Relaxed structures: P63/mmc Ti(0001) on P63/mmc Ti3AlC2(0001)

1 cell of Ti(0001) on 1 of Ti3AlC2(0001), with [2-1-10] along [11-20]; the film is strained by +4.7% and +4.7% in the plane and −3.3% along its normal. The learned potential PET-MAD placed the film on the substrate, for up to three pairs of terminations. DFT then relaxed up to 6 Å on each side of the interface, with the rest of the substrate held and the rest of the film rigid, and the same atoms of each slab alone.

The interface (Al2C4Ti11), relaxed in r2SCAN+rVV10:
17
Lattice="3.0669 0 0 -1.5335 2.6561 0 0 0 40.96" pbc="T T F"
Al -1.53 2.655 6.714
Ti -0.001 1.77 8.954
C 1.533 0.884 10.042
Ti 3.065 0 11.322
C 0 1.771 12.611
Ti 1.534 0.885 13.69
Al 0 0 15.97
Ti 1.534 0.885 18.25
C 0 1.771 19.324
Ti 3.066 0 20.617
C 1.533 0.885 21.905
Ti -0.001 1.77 22.979
Ti 1.544 0.875 25.425
Ti -0.013 1.773 27.613
Ti 1.52 0.889 29.844
Ti -0.012 1.773 32.121
Ti 1.506 0.891 34.22

The strained slab of P63/mmc Ti(0001) alone (Ti5), relaxed in r2SCAN+rVV10:
5
Lattice="3.0669 0 0 -1.5335 2.6561 0 0 0 22.4" pbc="T T F"
Ti 1.501 0.914 6.825
Ti -0.015 1.788 8.925
Ti 1.524 0.879 11.199
Ti -0.007 1.762 13.476
Ti 1.511 0.88 15.575

The interface (Al2C4Ti11), relaxed in r2SCAN+rVV10:
17
Lattice="3.0669 0 0 -1.5335 2.6561 0 0 0 40.32" pbc="T T F"
Ti 1.532 0.886 6.506
C 0 1.771 7.545
Ti 3.065 0.001 8.864
C 1.535 0.886 10.141
Ti 0 1.771 11.214
Al 0 0 13.494
Ti 0 1.771 15.775
C 1.534 0.885 16.853
Ti -1.533 2.656 18.138
C 0.003 1.77 19.43
Ti 1.537 0.884 20.501
Al 0.002 0.001 22.776
Ti 1.546 0.88 25.037
Ti 0.014 1.765 27.221
Ti 1.546 0.88 29.46
Ti 0.014 1.764 31.737
Ti 1.532 0.882 33.836
